Relaxed crystal structures

Y3N2 (P-3m1), relaxed in r2SCAN+D4:
{"group": "P-3m1", "cell": {"a": 3.485, "c": 8.69}, "sites": [["Y", "1a", 0, 0, 0], ["Y", "2d", "1/3", "2/3", 0.3114], ["N", "2d", "1/3", "2/3", 0.8318]]}
